Relaxed surfaces of CsBi4Hf10Zn3Rh (P4mm)

Miller indices refer to the conventional cell with roughly a = 4.6 Å, c = 21.7 Å. A slab's termination, or an adsorbate's site, needn't be the most stable one. Unless it was free, the lattice is the bulk crystal's, which may come from another functional.

A (001) slab (8 Bi, 2 Cs, 20 Hf, 2 Rh and 6 Zn atoms), relaxed in r2SCAN+rVV10 with the first 28 atoms held:
38
Lattice="6.5409 0 0 0 6.5409 0 0 0 38.0343" pbc="T T F"
Hf 0 0 13.665
Hf 3.27 0 13.673
Hf 0 3.27 13.673
Hf 3.27 3.27 13.665
Hf 1.635 1.635 15.713
Hf 4.906 1.635 15.713
Hf 1.635 4.906 15.713
Hf 4.906 4.906 15.713
Zn 0 0 17.377
Zn 3.27 0 17.393
Zn 0 3.27 17.393
Zn 3.27 3.27 17.377
Hf 1.635 1.635 19.041
Hf 4.906 1.635 19.041
Hf 1.635 4.906 19.041
Hf 4.906 4.906 19.041
Zn 0 0 20.694
Rh 3.27 0 20.658
Rh 0 3.27 20.658
Zn 3.27 3.27 20.694
Hf 1.635 1.635 22.34
Hf 4.906 1.635 22.34
Hf 1.635 4.906 22.34
Hf 4.906 4.906 22.34
Hf 0 0 24.389
Hf 3.27 0 24.385
Hf 0 3.27 24.385
Hf 3.27 3.27 24.389
Cs 0 0 8.402
Bi 1.646 1.646 11.414
Bi 4.895 1.646 11.414
Bi 1.646 4.895 11.414
Bi 4.895 4.895 11.414
Bi 1.624 1.624 26.624
Bi 4.917 1.624 26.624
Bi 1.624 4.917 26.624
Bi 4.917 4.917 26.624
Cs 3.27 3.27 29.625

A (101) slab (12 Bi, 3 Cs, 30 Hf, 3 Rh and 9 Zn atoms), relaxed in r2SCAN+rVV10 with the first 25 atoms held:
57
Lattice="4.6251 0 0 0 22.1428 0 0 0 30.8644" pbc="T T F"
Bi 2.313 2.198 12.713
Hf 0 13.364 12.733
Hf 0 4.397 13.183
Hf 2.313 15.363 13.16
Hf 2.313 6.4 13.611
Bi 0 17.553 13.628
Zn 0 8.027 13.958
Hf 2.313 9.654 14.306
Zn 0 11.27 14.651
Bi 0 1.715 14.975
Hf 2.313 12.881 14.995
Hf 2.313 3.922 15.446
Hf 0 14.884 15.423
Hf 0 5.917 15.872
Bi 2.313 17.07 15.89
Zn 2.313 7.56 16.223
Hf 0 9.171 16.567
Cs 0 20.219 16.562
Rh 2.313 10.752 16.905
Bi 2.313 1.232 17.236
Hf 0 12.398 17.256
Hf 0 3.431 17.706
Hf 2.313 14.397 17.684
Hf 2.313 5.434 18.134
Bi 0 16.587 18.151
Bi 2.313 5.416 7.145
Hf 0 5.399 8.836
Hf 2.313 7.504 9.24
Zn 0 9.085 9.446
Bi 2.313 16.631 9.671
Hf 2.313 10.706 9.863
Zn 0 12.298 9.93
Bi 0 2.814 10.252
Hf 2.313 13.761 10.584
Hf 2.313 4.928 10.894
Hf 0 15.893 11.202
Hf 0 6.916 11.386
Cs 0 21.076 11.468
Zn 2.313 8.567 11.789
Hf 0 10.17 12.042
Rh 2.313 11.699 12.393
Zn 0 7.099 18.447
Hf 2.313 8.664 18.805
Zn 0 10.279 19.157
Hf 2.313 11.884 19.488
Hf 2.313 2.91 19.685
Hf 0 13.833 19.982
Hf 0 5.046 20.333
Bi 2.313 15.939 20.58
Zn 2.313 6.612 20.814
Hf 0 8.218 21.079
Rh 2.313 9.786 21.122
Bi 0 2.221 21.244
Hf 0 11.24 21.733
Hf 2.313 13.402 22.065
Cs 0 17.206 23.176
Bi 0 13.397 23.788

A (101) slab (20 Bi, 5 Cs, 50 Hf, 5 Rh and 15 Zn atoms), relaxed in r2SCAN+rVV10 with the first 25 atoms held:
95
Lattice="4.6251 0 0 0 22.1428 0 0 0 39.9106" pbc="T T F"
Bi 2.313 1.232 17.236
Hf 0 12.398 17.256
Hf 0 3.431 17.706
Hf 2.313 14.397 17.684
Hf 2.313 5.434 18.134
Bi 0 16.587 18.151
Zn 0 7.061 18.481
Hf 2.313 8.688 18.829
Zn 0 10.304 19.174
Bi 0 0.749 19.498
Hf 2.313 11.914 19.518
Hf 0 13.918 19.946
Hf 2.313 2.956 19.969
Hf 0 4.951 20.395
Bi 2.313 16.104 20.413
Zn 2.313 6.594 20.746
Hf 0 8.205 21.09
Cs 0 19.253 21.085
Rh 2.313 9.786 21.428
Bi 2.313 0.266 21.759
Hf 0 11.431 21.78
Hf 0 2.465 22.229
Hf 2.313 13.431 22.207
Hf 2.313 4.468 22.657
Bi 0 15.621 22.674
Bi 2.313 5.319 7.289
Hf 0 5.373 8.961
Hf 2.313 7.49 9.335
Zn 0 9.063 9.473
Bi 2.313 16.579 9.721
Hf 2.313 10.662 9.903
Zn 0 12.258 9.964
Bi 0 2.704 10.23
Hf 2.313 13.708 10.644
Hf 2.313 4.914 10.968
Hf 0 15.827 11.247
Cs 0 20.862 11.232
Hf 0 6.921 11.471
Zn 2.313 8.574 11.886
Hf 0 10.144 12.084
Rh 2.313 11.654 12.446
Bi 2.313 2.103 12.521
Hf 0 13.294 12.795
Hf 0 4.359 13.142
Hf 2.313 15.338 13.206
Bi 0 17.645 13.517
Hf 2.313 6.376 13.665
Zn 0 8.056 14.03
Hf 2.313 9.643 14.416
Zn 0 11.221 14.713
Bi 0 1.702 14.841
Hf 2.313 12.864 15.048
Hf 2.313 3.871 15.406
Hf 0 14.913 15.409
Hf 0 5.869 15.858
Bi 2.313 17.108 15.873
Zn 2.313 7.522 16.256
Cs 0 20.252 16.429
Hf 0 9.142 16.619
Rh 2.313 10.764 16.943
Zn 0 6.095 22.966
Hf 2.313 7.745 23.302
Zn 0 9.369 23.663
Hf 2.313 10.985 24.043
Bi 0 21.876 24.074
Hf 2.313 1.97 24.492
Hf 0 12.981 24.468
Hf 0 4 24.872
Bi 2.313 15.161 25.02
Zn 2.313 5.665 25.19
Hf 0 7.261 25.511
Rh 2.313 8.804 25.893
Cs 0 18.346 26.129
Hf 0 10.481 26.254
Bi 2.313 21.439 26.451
Hf 0 1.544 26.741
Hf 2.313 12.469 26.78
Hf 2.313 3.56 27.095
Bi 0 14.628 27.304
Zn 0 5.218 27.424
Hf 2.313 6.741 27.789
Zn 0 8.335 28.132
Hf 2.313 9.934 28.491
Hf 2.313 1.106 28.761
Hf 0 11.88 29.021
Hf 0 3.195 29.324
Bi 2.313 14.022 29.676
Zn 2.313 4.695 29.821
Hf 0 6.29 30.082
Rh 2.313 7.843 30.119
Bi 0 0.362 30.277
Hf 0 9.28 30.732
Hf 2.313 11.442 31.075
Cs 0 15.195 32.325
Bi 0 11.419 32.803

A (201) slab (20 Bi, 5 Cs, 50 Hf, 5 Rh and 15 Zn atoms), relaxed in r2SCAN+rVV10 with the first 32 atoms held:
95
Lattice="4.6251 0 0 0 43.5549 0 0 0 27.5355" pbc="T T F"
Rh 2.313 12.161 11.813
Zn 0 33.974 11.817
Hf 0 13.833 11.992
Hf 2.313 35.611 11.992
Hf 2.313 15.867 12.209
Hf 0 37.648 12.21
Bi 0 18.093 12.447
Bi 2.313 39.871 12.447
Cs 0 43.073 12.789
Bi 2.313 2.726 13.132
Bi 0 24.503 13.132
Hf 0 4.962 13.37
Hf 2.313 26.748 13.371
Hf 2.313 6.999 13.588
Hf 0 28.776 13.588
Zn 0 8.653 13.765
Zn 2.313 30.446 13.766
Hf 2.313 10.307 13.941
Hf 0 32.084 13.941
Zn 0 11.951 14.117
Rh 2.313 33.692 14.113
Hf 2.313 13.588 14.292
Hf 0 35.365 14.292
Hf 0 15.625 14.509
Hf 2.313 37.398 14.509
Bi 2.313 17.848 14.747
Bi 0 39.625 14.747
Cs 0 21.05 15.088
Bi 0 2.48 15.431
Bi 2.313 24.258 15.431
Hf 2.313 4.724 15.671
Hf 0 26.494 15.67
Cs 0 2.131 7.062
Bi 2.313 5.228 7.334
Bi 0 26.944 7.381
Bi 2.313 16.799 8.646
Bi 0 38.571 8.613
Hf 0 5.483 9.045
Hf 2.313 27.2 9.038
Zn 0 9.215 9.095
Hf 0 29.386 9.115
Zn 2.313 30.992 9.099
Hf 2.313 7.639 9.16
Zn 0 12.465 9.334
Hf 2.313 10.846 9.418
Hf 0 32.637 9.356
Hf 0 35.761 9.705
Hf 2.313 13.997 9.815
Rh 2.313 34.146 9.825
Cs 0 21.465 10.145
Hf 0 16.169 10.206
Hf 2.313 37.946 10.167
Bi 0 3.009 10.711
Bi 2.313 24.747 10.731
Hf 2.313 5.234 11.096
Hf 0 27.008 11.088
Hf 0 7.287 11.336
Hf 2.313 29.045 11.334
Zn 0 30.736 11.517
Zn 2.313 8.96 11.565
Hf 0 10.571 11.619
Hf 2.313 32.32 11.648
Hf 2.313 28.549 15.848
Hf 0 6.778 15.857
Zn 2.313 8.464 15.995
Zn 0 30.242 16.027
Hf 2.313 31.814 16.228
Hf 0 10.046 16.262
Rh 2.313 11.6 16.368
Zn 0 33.459 16.406
Hf 0 13.286 16.542
Hf 2.313 35.109 16.54
Hf 2.313 15.349 16.758
Hf 0 37.136 16.787
Bi 0 17.631 17.116
Bi 2.313 39.389 17.152
Hf 0 4.458 17.661
Hf 2.313 26.245 17.683
Cs 0 42.627 17.743
Hf 2.313 6.609 18.066
Hf 0 28.401 18.085
Zn 0 8.177 18.422
Zn 2.313 29.977 18.438
Rh 2.313 33.224 18.379
Hf 2.313 9.83 18.494
Hf 0 31.64 18.535
Hf 2.313 12.99 18.703
Hf 0 15.175 18.788
Hf 0 34.761 18.834
Zn 0 11.402 18.894
Hf 2.313 36.964 18.859
Bi 2.313 3.795 19.193
Bi 0 25.627 19.235
Bi 2.313 15.423 20.452
Bi 0 37.246 20.51

A (113) slab (16 Bi, 4 Cs, 40 Hf, 4 Rh and 12 Zn atoms), relaxed in r2SCAN+rVV10 with the first 30 atoms held:
76
Lattice="6.5409 0 0 3.2705 23.7734 0 0 0 28.0517" pbc="T T F"
Hf 3.27 2.303 11.816
Hf 6.541 2.296 11.813
Bi 4.906 23.346 12.375
Bi 8.176 23.346 12.375
Hf 1.635 7.867 12.542
Hf 4.906 7.867 12.542
Cs 6.541 19.732 12.532
Bi 4.906 16.124 12.693
Bi 8.176 16.124 12.693
Zn 6.541 5.677 13.345
Hf 3.27 13.414 13.26
Hf 6.541 13.41 13.258
Zn 3.27 5.692 13.352
Hf 1.635 10.872 13.904
Hf 4.906 10.872 13.904
Hf 1.635 3.487 14.148
Hf 4.906 3.487 14.148
Rh 3.27 8.665 14.699
Zn 6.541 8.698 14.714
Hf 3.27 0.946 14.792
Hf 6.541 0.953 14.795
Bi 4.906 21.996 15.353
Bi 8.176 21.996 15.353
Hf 1.635 6.517 15.521
Hf 4.906 6.517 15.521
Cs 3.27 18.383 15.511
Bi 4.906 14.775 15.672
Bi 8.176 14.775 15.672
Hf 3.27 12.06 16.237
Hf 6.541 12.064 16.239
Hf 1.621 6.209 8.349
Hf 4.92 6.209 8.349
Zn 6.541 11.641 8.799
Hf 3.27 3.772 8.947
Hf 6.541 3.764 8.953
Bi 1.643 1.119 9.102
Bi 4.898 1.119 9.102
Rh 3.27 11.244 9.136
Cs 3.27 21.194 9.225
Hf 1.612 9.249 9.485
Hf 4.929 9.249 9.485
Bi 4.911 17.07 9.617
Bi 8.171 17.07 9.617
Hf 6.541 14.498 10.235
Hf 3.27 14.569 10.324
Zn 3.27 7.083 10.408
Zn 6.541 7.069 10.438
Hf 4.917 12.116 11.003
Hf 8.165 12.116 11.003
Hf 1.639 4.86 11.26
Hf 4.901 4.86 11.26
Rh 6.541 9.849 11.638
Zn 3.27 9.949 11.718
Zn 3.27 4.412 16.329
Zn 6.541 4.414 16.315
Hf 1.655 9.5 16.792
Hf 4.886 9.5 16.792
Hf 1.63 2.245 17.077
Hf 4.911 2.245 17.077
Zn 3.27 7.249 17.638
Rh 6.541 7.311 17.69
Hf 3.27 23.619 17.762
Hf 6.541 23.634 17.779
Bi 4.913 21.078 18.425
Bi 8.169 21.078 18.425
Hf 1.63 5.12 18.528
Hf 4.911 5.12 18.528
Cs 6.541 16.963 18.83
Bi 4.911 13.25 18.94
Bi 8.171 13.25 18.94
Hf 3.27 10.634 19.076
Hf 6.541 10.599 19.073
Zn 3.27 2.766 19.219
Zn 6.541 2.763 19.232
Hf 1.63 8.127 19.633
Hf 4.911 8.127 19.633

A (201) slab (20 Bi, 5 Cs, 50 Hf, 5 Rh and 15 Zn atoms), relaxed in r2SCAN+rVV10 with the first 36 atoms held:
95
Lattice="4.6251 0 0 0 43.5549 0 0 0 27.8775" pbc="T T F"
Hf 0 15.625 11.867
Hf 2.313 37.398 11.867
Bi 2.313 17.848 12.104
Bi 0 39.625 12.104
Cs 0 21.05 12.446
Bi 0 2.48 12.789
Bi 2.313 24.258 12.789
Hf 2.313 4.724 13.029
Hf 0 26.494 13.028
Hf 0 6.753 13.245
Hf 2.313 28.53 13.245
Zn 2.313 8.423 13.424
Zn 0 30.185 13.422
Hf 0 10.061 13.599
Hf 2.313 31.839 13.599
Rh 2.313 11.669 13.77
Zn 0 33.483 13.774
Hf 0 13.342 13.949
Hf 2.313 35.12 13.949
Hf 2.313 15.375 14.166
Hf 0 37.157 14.167
Bi 0 17.602 14.404
Bi 2.313 39.38 14.404
Cs 0 42.581 14.746
Bi 2.313 2.235 15.088
Bi 0 24.012 15.088
Hf 0 4.471 15.327
Hf 2.313 26.256 15.328
Hf 2.313 6.507 15.545
Hf 0 28.285 15.545
Zn 0 8.162 15.721
Zn 2.313 29.955 15.723
Hf 2.313 9.816 15.898
Hf 0 31.593 15.898
Zn 0 11.46 16.074
Rh 2.313 33.201 16.07
Bi 0 4.947 7.019
Bi 0 16.538 8.297
Bi 2.313 38.275 8.317
Hf 2.313 5.178 8.682
Zn 0 30.705 8.702
Hf 0 7.368 8.774
Zn 2.313 8.974 8.762
Hf 0 27.038 8.77
Hf 2.313 29.154 8.894
Hf 0 10.616 9.015
Zn 0 33.952 8.967
Hf 2.313 32.332 9.067
Hf 0 13.735 9.383
Rh 2.313 12.126 9.503
Hf 2.313 35.477 9.502
Hf 2.313 15.899 9.838
Cs 0 43.049 9.802
Hf 0 37.661 9.878
Bi 0 24.541 10.324
Bi 2.313 2.732 10.364
Hf 0 4.985 10.734
Hf 2.313 26.767 10.762
Hf 2.313 7.018 10.99
Hf 0 28.811 11.017
Zn 0 8.711 11.176
Zn 2.313 30.486 11.245
Hf 2.313 10.289 11.307
Hf 0 32.071 11.264
Zn 0 11.934 11.475
Rh 2.313 33.654 11.501
Hf 2.313 13.58 11.694
Hf 0 35.318 11.668
Hf 2.313 13.101 16.212
Hf 0 34.852 16.216
Hf 0 15.117 16.45
Hf 2.313 36.924 16.418
Bi 2.313 17.373 16.807
Bi 0 39.216 16.797
Hf 0 25.952 17.329
Hf 2.313 4.278 17.449
Cs 0 20.64 17.384
Bi 0 2.002 17.585
Hf 0 6.403 17.774
Hf 2.313 28.109 17.766
Rh 2.313 11.212 18.046
Zn 0 29.737 18.073
Hf 2.313 31.41 18.127
Zn 2.313 7.938 18.163
Hf 0 9.617 18.187
Hf 2.313 34.583 18.383
Hf 0 36.783 18.446
Hf 0 12.749 18.508
Hf 2.313 14.958 18.524
Zn 0 32.972 18.529
Bi 2.313 25.312 18.886
Cs 0 42.291 19.63
Bi 2.313 2.38 19.68
Bi 2.313 37.056 20.111
Bi 0 15.236 20.177

A (111) slab (16 Bi, 4 Cs, 40 Hf, 4 Rh and 12 Zn atoms), relaxed in r2SCAN+rVV10 with the first 30 atoms held:
76
Lattice="6.5409 0 0 3.2705 21.8999 0 0 0 29.6336" pbc="T T F"
Rh 6.541 11.848 12.468
Zn 3.27 11.884 12.473
Bi 1.635 2.466 12.705
Bi 4.906 2.466 12.705
Hf 3.27 15.538 13.025
Hf 6.541 15.534 13.025
Hf 1.635 6.715 13.347
Hf 4.906 6.715 13.347
Hf 1.635 10.005 13.843
Hf 4.906 10.005 13.843
Cs 3.27 20.932 13.84
Hf 4.906 13.268 14.336
Hf 8.176 13.268 14.336
Hf 6.541 4.446 14.658
Hf 3.27 4.454 14.659
Bi 4.906 17.504 14.976
Bi 8.176 17.504 14.976
Zn 3.27 8.132 15.214
Zn 6.541 8.116 15.212
Rh 3.27 11.36 15.702
Zn 6.541 11.395 15.707
Bi 1.635 1.978 15.939
Bi 4.906 1.978 15.939
Hf 3.27 15.045 16.258
Hf 6.541 15.05 16.259
Hf 1.635 6.227 16.58
Hf 4.906 6.227 16.58
Hf 1.635 9.517 17.077
Hf 4.906 9.517 17.077
Cs 6.541 20.443 17.074
Hf 3.27 5.771 8.433
Hf 6.541 5.757 8.43
Zn 3.27 8.905 8.694
Zn 6.541 8.925 8.665
Bi 1.635 3.219 9.035
Bi 4.906 3.219 9.035
Zn 6.541 12.59 9.162
Rh 3.27 12.353 9.608
Hf 3.27 15.69 9.887
Hf 6.541 15.678 9.857
Cs 6.541 21.606 10.086
Hf 1.633 7.33 10.248
Hf 4.908 7.33 10.248
Hf 1.617 10.55 10.473
Hf 4.924 10.55 10.473
Hf 4.926 13.67 11.207
Hf 8.156 13.67 11.207
Bi 4.91 17.91 11.251
Bi 8.172 17.91 11.251
Hf 3.27 4.919 11.411
Hf 6.541 4.923 11.413
Zn 3.27 8.739 12.035
Zn 6.541 8.713 12.064
Hf 4.911 12.787 17.562
Hf 8.17 12.787 17.562
Hf 3.27 3.906 17.842
Hf 6.541 3.9 17.849
Zn 3.27 7.623 18.385
Zn 6.541 7.655 18.405
Bi 4.892 16.899 18.42
Bi 8.19 16.899 18.42
Zn 3.27 10.755 18.951
Rh 6.541 10.298 19.178
Hf 3.27 14.495 19.568
Hf 6.541 14.564 19.59
Hf 1.645 5.708 19.737
Hf 4.896 5.708 19.737
Hf 1.686 8.851 20.295
Hf 4.855 8.851 20.295
Bi 1.633 2.884 20.352
Bi 4.908 2.884 20.352
Hf 4.967 12.169 20.595
Hf 8.115 12.169 20.595
Cs 3.27 18.001 21.862
Bi 4.896 14.478 22.32
Bi 8.186 14.478 22.32

A (112) slab (16 Bi, 4 Cs, 40 Hf, 4 Rh and 12 Zn atoms), relaxed in r2SCAN+rVV10 with the first 38 atoms held:
76
Lattice="6.5409 0 0 0 22.6206 0 0 0 29.8463" pbc="T T F"
Hf 0 3.358 12.294
Hf 3.27 3.366 12.296
Hf 1.635 8.977 12.283
Hf 4.906 8.977 12.283
Hf 0 14.566 12.263
Hf 3.27 14.57 12.264
Bi 1.635 0.733 13.209
Bi 4.906 0.733 13.209
Hf 1.635 12.136 13.237
Hf 4.906 12.136 13.237
Zn 0 6.912 13.367
Zn 3.27 6.927 13.372
Cs 3.27 19.792 13.841
Zn 0 10.087 14.326
Rh 3.27 10.052 14.316
Hf 1.635 4.846 14.452
Hf 4.906 4.846 14.452
Bi 1.635 16.237 14.476
Bi 4.906 16.237 14.476
Hf 0 2.421 15.427
Hf 3.27 2.413 15.425
Hf 1.635 8.031 15.414
Hf 4.906 8.031 15.414
Hf 0 13.624 15.395
Hf 3.27 13.62 15.394
Bi 1.635 22.408 16.34
Bi 4.906 22.408 16.34
Hf 1.635 11.19 16.368
Hf 4.906 11.19 16.368
Zn 0 5.982 16.503
Zn 3.27 5.966 16.498
Cs 0 18.846 16.972
Rh 0 9.107 17.447
Zn 3.27 9.141 17.457
Hf 1.635 3.901 17.582
Hf 4.906 3.901 17.582
Bi 1.635 15.291 17.606
Bi 4.906 15.291 17.606
Hf 1.627 7.476 8.136
Hf 4.914 7.476 8.136
Hf 0 5.157 8.806
Hf 3.27 5.173 8.812
Hf 1.615 10.107 9.328
Hf 4.926 10.107 9.328
Bi 1.648 2.76 9.698
Bi 4.893 2.76 9.698
Cs 0 21.921 9.922
Bi 1.632 16.003 9.993
Bi 4.909 16.003 9.993
Hf 1.649 13.103 10.151
Hf 4.892 13.103 10.151
Zn 0 7.862 10.293
Zn 3.27 7.88 10.286
Rh 0 11.028 11.246
Hf 1.639 5.79 11.324
Hf 4.902 5.79 11.324
Zn 3.27 11.05 11.279
Hf 0 1.609 18.519
Hf 3.27 1.639 18.545
Hf 0 12.718 18.567
Hf 3.27 12.716 18.551
Hf 1.634 7.02 18.652
Hf 4.907 7.02 18.652
Hf 1.615 10.202 19.341
Hf 4.926 10.202 19.341
Bi 1.647 21.816 19.505
Bi 4.893 21.816 19.505
Zn 0 4.809 19.637
Zn 3.27 4.786 19.614
Rh 3.27 8.304 20.212
Cs 3.27 17.616 20.499
Zn 0 8.302 20.686
Bi 1.633 13.954 21.222
Bi 4.908 13.954 21.222
Hf 3.27 11.365 21.439
Hf 0 11.353 21.456

A (110) slab (16 Bi, 4 Cs, 40 Hf, 4 Rh and 12 Zn atoms), relaxed in r2SCAN+rVV10 with the first 38 atoms held:
76
Lattice="6.5409 0 0 0 21.6543 0 0 0 27.8266" pbc="T T F"
Cs 3.27 0.009 11.46
Hf 0 5.492 11.46
Hf 3.27 5.484 11.46
Zn 0 9.212 11.46
Zn 3.27 9.196 11.46
Rh 0 12.477 11.46
Zn 3.27 12.513 11.46
Hf 0 16.204 11.46
Hf 3.27 16.208 11.46
Bi 1.635 3.235 13.096
Bi 4.906 3.235 13.096
Hf 1.635 7.532 13.096
Hf 4.906 7.532 13.096
Hf 1.635 10.86 13.096
Hf 4.906 10.86 13.096
Hf 1.635 14.159 13.096
Hf 4.906 14.159 13.096
Bi 1.635 18.443 13.096
Bi 4.906 18.443 13.096
Cs 0 0.009 14.731
Hf 0 5.484 14.731
Hf 3.27 5.492 14.731
Zn 0 9.196 14.731
Zn 3.27 9.212 14.731
Zn 0 12.513 14.731
Rh 3.27 12.477 14.731
Hf 0 16.208 14.731
Hf 3.27 16.204 14.731
Bi 1.635 3.235 16.366
Bi 4.906 3.235 16.366
Hf 1.635 7.532 16.366
Hf 4.906 7.532 16.366
Hf 1.635 10.86 16.366
Hf 4.906 10.86 16.366
Hf 1.635 14.159 16.366
Hf 4.906 14.159 16.366
Bi 1.635 18.443 16.366
Bi 4.906 18.443 16.366
Cs 0 21.647 7.948
Zn 0 9.034 8.107
Zn 3.27 9.003 8.132
Zn 0 12.671 8.105
Hf 0 15.834 8.295
Hf 3.27 15.854 8.326
Hf 0 5.767 8.364
Hf 3.27 5.774 8.373
Rh 3.27 12.518 8.564
Bi 1.634 18.249 9.342
Bi 4.907 18.249 9.342
Bi 1.638 3.365 9.429
Bi 4.903 3.365 9.429
Hf 1.627 10.86 9.706
Hf 4.914 10.86 9.706
Hf 1.631 7.635 9.864
Hf 4.91 7.635 9.864
Hf 1.614 14.074 9.943
Hf 4.927 14.074 9.943
Zn 3.27 9.196 17.945
Hf 3.27 16.277 17.943
Hf 0 5.442 17.974
Hf 3.27 5.442 17.974
Zn 0 9.227 17.961
Zn 3.27 12.43 17.965
Hf 0 16.267 17.968
Rh 0 12.442 18.54
Hf 1.64 7.523 19.544
Hf 4.901 7.523 19.544
Hf 1.659 10.809 19.524
Hf 4.881 10.809 19.524
Hf 1.695 14.128 19.503
Hf 4.846 14.128 19.503
Cs 3.27 20.32 19.507
Bi 1.631 4.842 20.611
Bi 4.91 4.842 20.611
Bi 1.606 16.827 20.613
Bi 4.935 16.827 20.613
